Relaxed structures from a DFT study of interstitial O near the interface of amorphous Al2O3 on amorphous InGaZn4O7

They can include metastable forms and reference structures, such as a clean host or a free molecule. Learned potentials proposed many of the starting structures, and made any amorphous part.

A periodic cell (Al104Ga22In22O311Zn88), relaxed in HSE06:
547
Lattice="11 11 0 -11 11 0 0 0 25.5228" pbc="T T T"
Al 3.623 12.349 0.03
Al -7.344 12.373 0.008
Zn 3.569 15.406 0.028
Zn 3.413 4.448 0.086
Zn 0.58 1.355 0.215
O -2.448 7.771 0.162
Zn 0.551 12.35 0.18
O 5.52 14.896 0.161
O -2.473 18.703 0.168
Al -0.311 4.599 0.338
Al -0.318 15.585 0.316
Zn 2.193 7.045 0.417
Zn -0.501 7.922 0.4
Zn 5.09 8.623 0.38
Zn -5.91 8.689 0.364
Zn 2.221 18.009 0.39
Zn -0.503 18.887 0.404
Ga 6.649 11.482 0.501
Ga -4.341 11.552 0.464
O 7.002 9.71 0.571
O -3.988 9.767 0.557
O -5.642 15.27 0.608
In -3.501 16.763 0.604
In -3.43 5.839 0.656
O -7.801 8.869 0.77
O 3.202 8.869 0.773
O -4.995 7.23 1.403
O 6.008 7.174 1.433
Zn -2.395 13.34 1.387
Zn 8.62 13.29 1.419
O 2.996 16.624 1.416
O 2.938 5.675 1.48
O -7.027 12.86 1.684
O 3.96 12.868 1.686
O -0.559 1.571 1.836
O -0.57 12.575 1.816
O -3.23 3.98 2.051
O -0.148 4.499 2.124
O 0.847 7.645 2.094
In 7.746 8.424 2.109
In -3.268 8.476 2.095
O -4.117 12.388 2.089
O 6.865 12.358 2.102
O -3.234 15.024 2.068
O -0.128 15.482 2.096
O 0.876 18.604 2.071
In 5.722 14.203 2.254
Zn -6.537 6.541 2.364
Zn 4.463 6.497 2.419
In -5.285 14.185 2.448
O -2.367 6.601 2.541
Zn 1.314 5.74 2.607
Zn -8.647 8.921 2.615
Zn 2.377 8.928 2.615
Zn 1.361 16.701 2.566
O -2.248 17.642 2.62
Zn -0.308 10.921 2.782
Zn 10.732 10.908 2.816
O -1.479 9.376 2.948
O -1.477 20.393 2.929
O -9.312 10.712 3.009
O 1.67 10.705 3.042
Ga -7.939 11.978 3.04
Ga 3.055 11.981 3.043
Zn 0.329 13.809 3.148
Zn 0.332 2.812 3.166
O 4.882 15.893 3.296
O 4.79 4.876 3.434
Zn -0.524 7.724 3.545
Zn -0.546 18.687 3.499
In -2.08 4.838 3.627
O -7.211 7.926 3.614
O 3.784 7.925 3.629
O -4.048 9.586 3.644
O 6.942 9.561 3.626
In -2.062 15.844 3.654
O 2.185 2.475 3.794
O -6.585 11.04 3.84
O 4.387 11.023 3.843
Zn -4.648 11.612 3.842
Zn 6.295 11.636 3.846
O 2.178 13.463 3.79
Zn -5.736 8.963 4.442
O -5.347 13.487 4.428
O 5.533 13.551 4.352
O 1.956 16.462 4.441
O 1.889 5.513 4.485
Zn 5.292 8.926 4.458
Ga -2.353 10.005 4.604
Ga 8.63 10 4.576
In 3.45 14.87 4.616
O -0.805 3.417 4.688
In 3.315 3.917 4.749
O -0.79 14.411 4.678
Zn -5.245 5.732 4.833
O -0.725 11.17 4.779
O 10.268 11.159 4.796
O 0.905 19.375 4.826
Zn 5.712 5.715 4.925
O 0.907 8.409 4.874
O -1.071 6.332 5.018
Zn 2.592 7.352 5.092
Zn 1.039 10.36 5.133
O -1.038 17.293 5.084
Zn 2.595 18.318 5.064
O -3.427 5.017 5.281
Zn -10.019 10.308 5.275
O 7.657 11.414 5.342
O -3.437 16.027 5.291
O -3.313 11.401 5.39
O -4.65 7.38 5.563
O 6.331 7.37 5.599
Zn -6.716 11.519 5.716
Zn 4.248 11.473 5.729
In 0.392 15.826 5.748
In 0.321 4.854 5.766
O -2.076 8.639 5.802
O -2.086 19.624 5.768
Ga -2.878 6.868 5.912
Zn 9.405 12.528 5.941
Ga -2.885 17.862 5.92
Zn -1.585 12.522 5.962
O 4.637 15.648 6.078
O 5.072 9.746 6.203
O -5.946 9.751 6.208
O 2.395 11.219 6.214
O -8.574 11.253 6.192
In -4.53 14.224 6.225
In 6.44 14.224 6.176
O -6.379 15.592 6.156
In -0.258 7.97 6.61
In -0.261 18.919 6.57
O 1.792 3.604 6.659
O 1.801 14.582 6.689
O 3.242 18.728 6.836
O 3.239 7.731 6.862
Zn -4.38 10.795 6.925
Zn 6.623 10.806 6.905
Zn 1.518 1.664 7.04
O 5.365 12.461 7.02
Zn 1.516 12.66 7.05
O -5.611 12.457 7.052
O 8.18 13.451 7.14
Zn -5.667 8.132 7.232
O -2.792 13.462 7.172
Zn 5.32 8.151 7.266
O 0.539 6.176 7.429
Zn -8.182 9.605 7.412
O 0.57 17.166 7.436
O 0.743 20.496 7.409
Zn 2.757 9.591 7.464
O -0.299 1.473 7.598
O 0.75 9.44 7.567
O -0.298 12.464 7.616
O -2.28 6.905 7.736
O -2.273 17.917 7.742
Zn 4.693 5.109 8.032
Zn 4.68 16.118 7.967
O -4.726 15.049 8.228
O 6.25 15.043 8.185
Zn 2.332 17.797 8.237
Zn 2.315 6.801 8.252
O 6.753 9.648 8.447
Zn -1.302 2.858 8.55
Ga 1.965 3.843 8.526
O -5.406 6.756 8.541
O -4.248 9.63 8.455
Ga 1.973 14.838 8.54
O 5.598 6.762 8.56
Zn -6.761 12.189 8.591
Zn 4.237 12.184 8.583
Zn -1.284 13.866 8.57
Zn 0.049 21.818 8.632
Zn 0.038 10.833 8.672
Zn -3.697 5.631 8.833
Zn -3.994 13.364 8.827
Zn 6.988 13.37 8.801
O -7.163 10.308 8.927
O 3.836 10.303 8.934
O -8.445 13.13 8.886
O 2.561 13.123 8.909
Zn -3.678 16.642 8.858
Zn -0.766 5.73 8.969
Zn -0.743 16.731 8.966
O 3.099 5.128 9.13
In -2.672 8.515 9.145
In 8.32 8.522 9.141
O 3.12 16.125 9.123
O -2.219 4.468 9.345
O 0.388 4.013 9.414
O 0.402 15.011 9.438
O -2.199 15.478 9.365
O -1.503 10.13 9.714
O 9.514 10.125 9.687
O 2.374 7.731 9.884
O -5.312 12.406 9.948
O 5.686 12.405 9.938
O 2.361 18.743 9.859
Zn -5.296 10.243 10.1
Zn 5.7 10.245 10.099
O -2.43 13.049 10.099
O 8.557 13.042 10.075
O -9.824 10.962 10.244
O -0.544 7.125 10.286
O 1.173 10.971 10.279
O -0.536 18.127 10.286
O -3.461 7.094 10.42
Zn -5.47 7.279 10.402
Zn 5.532 7.283 10.419
O -3.457 18.104 10.428
In -8.148 9.614 10.689
In 2.848 9.615 10.703
Ga -2.434 11.378 10.842
Ga 8.575 11.371 10.816
In -8.856 12.688 10.974
In 2.148 12.694 10.992
Ga -2.579 3.676 11.109
Ga 1.094 7.264 11.08
Ga -2.57 14.686 11.124
Ga 1.103 18.263 11.075
O -6.236 8.845 11.245
Zn 3.478 16.104 11.235
Zn 3.468 5.104 11.25
O 4.765 8.851 11.256
Zn 0.404 4.398 11.383
Zn -0.218 9.973 11.414
O -3.827 10.396 11.383
O 7.191 10.377 11.362
Ga -5.594 13.476 11.405
Ga 5.405 13.467 11.401
O -4.389 14.894 11.374
O 6.605 14.888 11.363
Zn 0.41 15.405 11.4
Zn -0.209 20.968 11.397
O -7.298 14.178 11.488
O 3.707 14.181 11.51
Zn -2.017 6.959 11.738
Zn -2.006 17.961 11.738
O -1.403 4.927 11.845
O -7.525 11.315 11.825
O 3.484 11.317 11.829
O -6.05 6.144 11.95
O -1.395 15.939 11.863
O 4.946 6.141 11.958
O 1.207 19.817 12.048
O 1.704 5.765 12.059
O 1.199 8.815 12.055
O 1.718 16.771 12.061
O 0.732 2.655 12.151
O -1.208 11.427 12.191
O 9.803 11.43 12.16
O 0.733 13.66 12.168
O -1.592 8.655 12.658
O -1.584 19.658 12.658
Zn -4.529 5.296 12.782
Zn -4.527 16.302 12.793
O -2.537 2.629 12.891
O -2.532 13.64 12.903
Zn -6.261 7.854 12.983
Zn 4.733 7.851 12.99
Zn -3.25 9.587 13.034
Zn 7.751 9.584 13.029
Ga -0.808 1.973 13.121
O -5.372 12.636 13.142
O 5.632 12.628 13.139
Ga -0.806 12.978 13.136
Al -6.885 11.536 13.422
Al 4.117 11.535 13.429
O -2.999 6.237 13.613
O -2.997 17.242 13.624
Zn 0.023 8.586 13.704
Zn 0.032 19.582 13.697
Zn -1.332 5.281 13.795
Zn -1.331 16.29 13.813
O 3.005 7.536 13.883
O 3.017 18.54 13.889
Al 2.005 6.071 14.03
Al 2.018 17.077 14.038
Zn 1.568 2.692 14.145
O -4.653 8.329 14.11
O 6.344 8.33 14.108
Ga -3.88 13.421 14.123
Ga 7.119 13.416 14.118
Zn -6.685 14.249 14.097
Zn 4.314 14.255 14.084
O 2.733 4.43 14.226
O 0.22 6.672 14.226
Zn 1.572 13.698 14.158
O 2.736 15.436 14.239
O 0.235 17.675 14.245
O -6.766 9.99 14.343
O 4.227 9.988 14.348
O -7.813 12.661 14.294
O 3.191 12.665 14.296
O -4.81 15.066 14.349
O 6.191 15.064 14.342
O 0.196 1.246 14.42
O -0.456 3.734 14.392
O 0.2 12.255 14.435
O -0.452 14.743 14.406
O -3.781 10.642 14.617
O 7.216 10.637 14.615
O 1.246 20.632 14.847
O 1.244 9.634 14.853
Al -3.426 7.315 14.973
Al -8.137 8.927 14.951
Al 2.857 8.919 14.95
Al -3.433 18.319 14.982
Al -5.203 9.765 15.258
Al 5.793 9.762 15.257
Al -10.631 11.003 15.561
Al 0.375 11.009 15.571
O -1.95 7.826 15.838
O -3.196 12.889 15.775
O 7.798 12.883 15.772
O -1.968 18.83 15.859
O 4.344 5.689 16.002
O 1.814 6.004 15.975
Al 0.182 6.71 16.049
O -1.279 10.425 15.966
O 9.717 10.421 15.964
Al -2.868 11.182 15.988
Al 8.128 11.176 15.989
O 4.356 16.695 16.011
O 1.839 17.016 15.997
Al -0.236 3.777 16.109
Al 2.957 4.443 16.136
Al -0.228 14.782 16.121
Al 2.974 15.442 16.149
Al -5.104 15.776 16.063
Al 5.901 15.775 16.058
Al 0.205 17.712 16.067
O -4.171 6.371 16.235
O -6.406 14.244 16.169
O 4.598 14.247 16.166
O -4.194 17.375 16.232
O 1.496 3.256 16.254
O 1.504 14.265 16.268
O -0.899 5.419 16.584
O -7.813 8.421 16.596
O 3.183 8.4 16.591
O -5.662 11.161 16.558
O 5.335 11.162 16.561
O -0.884 16.426 16.599
O -4.631 8.898 16.701
O 6.358 8.896 16.702
O -3.604 4.153 16.977
Al -1.265 8.962 16.965
O -3.599 15.159 16.984
Al -1.267 19.965 16.975
O 0.332 8.184 17.066
O -10.094 11.538 17.063
O 0.91 11.551 17.072
Al -6.157 12.778 17.114
Al 4.849 12.783 17.114
O 0.335 19.193 17.074
O -1.149 2.875 17.241
O -1.147 13.886 17.252
Al 3.513 6.495 17.396
Al 3.513 17.498 17.403
Al 1.622 1.997 17.523
Al -2.456 5.367 17.535
Al 1.628 13.008 17.538
Al -3.035 13.537 17.529
Al 7.968 13.537 17.523
Al -2.44 16.36 17.549
O -3.258 11.008 17.729
O 7.739 10.998 17.732
Al 6.423 7.45 17.791
Al -4.573 7.457 17.795
Al 1.921 8.64 17.83
Al 1.926 19.656 17.834
O 3.057 4.737 17.913
O -7.715 12.521 17.933
O 3.294 12.533 17.941
O 3.079 15.735 17.93
Al -4.913 10.242 17.977
Al 6.084 10.237 17.978
O -4.83 13.336 18.208
O 6.177 13.333 18.209
O -5.973 6.563 18.433
O 5.024 6.552 18.427
O -3.215 6.596 18.568
O 2.42 7.186 18.619
O -3.219 17.589 18.566
O 2.423 18.2 18.626
O -1.518 9.419 18.662
O -1.509 20.432 18.674
O -8.789 10.037 18.847
O 2.229 10.027 18.827
O 1.091 2.943 18.912
O 1.103 13.949 18.93
Al -0.802 3.07 19.094
O -1.832 4.569 19.088
O -5.005 8.819 19.078
O 5.989 8.812 19.079
O -2.204 12.894 19.087
O 8.794 12.893 19.082
Al -0.798 14.07 19.103
O -1.824 15.575 19.106
Al -2.052 11.132 19.23
Al 8.94 11.135 19.24
Al -7.671 11.337 19.249
Al 3.336 11.332 19.239
O -5.913 11.123 19.318
O 5.093 11.122 19.325
Al 2.492 4.188 19.455
Al 2.531 15.192 19.482
Al -5.277 14.099 19.714
Al 5.751 14.097 19.72
Al -0.985 8.49 20.049
O -4.539 4.692 20.052
O 1.134 5.283 20.073
Al -2.81 5.619 20.147
Al -5.795 5.935 20.073
Al 5.188 5.929 20.069
O 0.741 8.402 20.129
O -7.082 14.111 20.056
O 3.958 14.111 20.094
O -4.553 15.687 20.059
O 1.159 16.293 20.07
Al -2.813 16.63 20.15
Al -0.989 19.513 20.072
O -0.307 11.239 20.23
O 0.736 19.413 20.164
Al 2.038 6.95 20.327
O 10.674 11.246 20.267
Al 2.043 17.963 20.335
Al -9.817 10.149 20.428
Al 1.193 10.133 20.405
O -1.653 6.984 20.46
O -3.242 10.8 20.543
O -1.674 18.01 20.462
O 3.559 5.593 20.613
Al -5.944 8.645 20.567
Al 5.051 8.639 20.569
O 7.76 10.809 20.563
O 3.587 16.579 20.632
O -8.549 11.426 20.795
O 2.453 11.416 20.775
O -0.464 3.016 20.934
Al -4.89 11.348 20.852
Al 6.107 11.343 20.858
O -0.452 14.012 20.942
O -7.67 8.333 20.974
O 3.32 8.339 20.972
O -5.147 13.06 21.132
O 5.908 13.065 21.144
O 5.858 7.147 21.184
O -5.132 7.158 21.185
Al 0.577 4.341 21.42
Al 0.607 15.334 21.403
O -1.466 9.171 21.628
Al -0.219 12.399 21.642
Al -0.254 1.419 21.671
O -5.695 9.993 21.655
O 5.314 9.978 21.663
O -1.484 20.185 21.655
Al -6.827 13.627 21.798
Al 4.255 13.637 21.84
O 2.211 3.738 22.03
O -2.615 5.542 22.02
O 2.225 14.744 22.029
O -2.604 16.55 22.02
O 1.838 6.643 22.129
O 1.86 17.642 22.134
Al -1.961 7.291 22.182
Al -2.587 10.455 22.203
Al 8.407 10.486 22.234
Al -1.967 18.297 22.19
O 0.957 10.073 22.341
O -10.061 10.092 22.367
Al 3.289 5.34 22.479
O -1.708 12.056 22.497
O 9.241 12.119 22.537
Al 3.305 16.334 22.5
Al -8.656 11.322 22.594
Al 2.363 11.318 22.564
Al -8 8.063 22.745
Al 2.981 8.067 22.74
O -6.276 15.097 22.681
O 3.97 12.146 22.759
O -7.061 12.165 22.784
O 4.731 15.08 22.812
O 1.065 1.632 22.933
O 1.09 12.616 22.915
O -0.162 15.809 22.936
O -0.201 4.795 22.96
O -3.357 7.935 22.994
O 7.63 7.897 23.023
O -4.137 11.325 22.978
O 6.843 11.319 23.001
O 4.209 6.822 23.145
Al -5.009 7.213 23.077
Al 5.968 7.195 23.075
O -6.768 6.82 23.155
O -3.289 14.321 23.197
Al -2.037 4.584 23.342
O -0.552 7.488 23.265
Al -0.377 9.307 23.35
Al -1.954 15.558 23.289
O -0.549 18.487 23.263
Al -5.924 10.565 23.376
Al 5.075 10.563 23.382
O 7.568 14.376 23.406
Al -0.383 20.304 23.371
O -7.734 9.839 23.467
O 3.262 9.85 23.475
Al -3.014 12.616 23.526
Al 7.904 12.655 23.555
Al 0.849 17.359 23.644
Al 0.835 6.358 23.651
Al -4.826 15.146 23.671
Al 1.65 3.267 23.765
Al 1.662 14.266 23.758
O -2.029 9.93 23.875
O 8.956 9.922 23.899
Al 6.052 15.217 24
O 2.269 5.094 24.056
O 5.752 8.844 24.091
O -5.232 8.865 24.077
O 2.292 16.085 24.069
O -4.445 5.876 24.206
O 1.952 7.869 24.217
O -4.497 16.787 24.151
O 1.955 18.866 24.214
Al -3.306 8.9 24.541
Al 7.689 8.864 24.553
O 3.026 13.74 24.755
O -7.954 13.786 24.764
Al -8.875 9.581 24.988
Al 2.124 9.585 24.986
O 0.422 3.182 25.116
O -1.917 4.752 25.12
O 0.305 9.541 25.059
O -5.949 11.377 25.071
O 5.051 11.405 25.079
O 0.394 14.168 25.069
O -1.93 15.72 25.083
O 0.302 20.525 25.078
O -2.899 12.445 25.246
O -5.085 14.272 25.224
O 8.019 12.462 25.276
O 0.349 6.164 25.419
O -8.809 11.351 25.432
O 0.343 17.147 25.399
O 2.173 11.33 25.493
